Relaxed structures from a DFT study of the gas-phase oxidative addition Rh(MeCp) + H2O → RhH(MeCp)(OH)

They can include metastable forms and fragments. Learned potentials proposed many of the starting structures.

A free molecule (6 C, 9 H, 1 O and 1 Rh atoms, singlet), relaxed in ωB97X-D3(BJ):
17
pbc="F F F"
Rh 0.916 0.812 0.006
C -2.214 0.157 0.08
H -2.394 0.758 0.982
H -2.948 -0.666 0.058
H -2.385 0.792 -0.801
C -0.82 -0.392 0.078
C -0.019 -0.685 1.225
H -0.285 -0.477 2.26
C 1.235 -1.156 0.753
H 2.095 -1.419 1.368
C 1.14 -1.339 -0.691
H 1.946 -1.69 -1.336
C -0.109 -0.887 -1.1
H -0.471 -0.814 -2.125
H 0.975 1.877 1.156
O 1.591 2.144 -1.18
H 1.747 2.984 -0.735

The reactants' complex (6 C, 9 H, 1 O and 1 Rh atoms, triplet), relaxed in ωB97X-D3(BJ):
17
pbc="F F F"
Rh -0.246 -0.248 1.119
C -1.737 0.327 -1.794
H -2.417 -0.53 -1.673
H -2.255 1.225 -1.422
H -1.559 0.465 -2.874
C -0.446 0.104 -1.058
C 0.204 -1.158 -0.848
H -0.182 -2.128 -1.162
C 1.477 -0.915 -0.237
H 2.218 -1.671 0.021
C 1.617 0.492 -0.066
H 2.479 1.003 0.364
C 0.436 1.121 -0.564
H 0.247 2.194 -0.606
O -0.244 0.031 3.382
H -0.163 -0.818 3.836
H 0.572 0.507 3.582
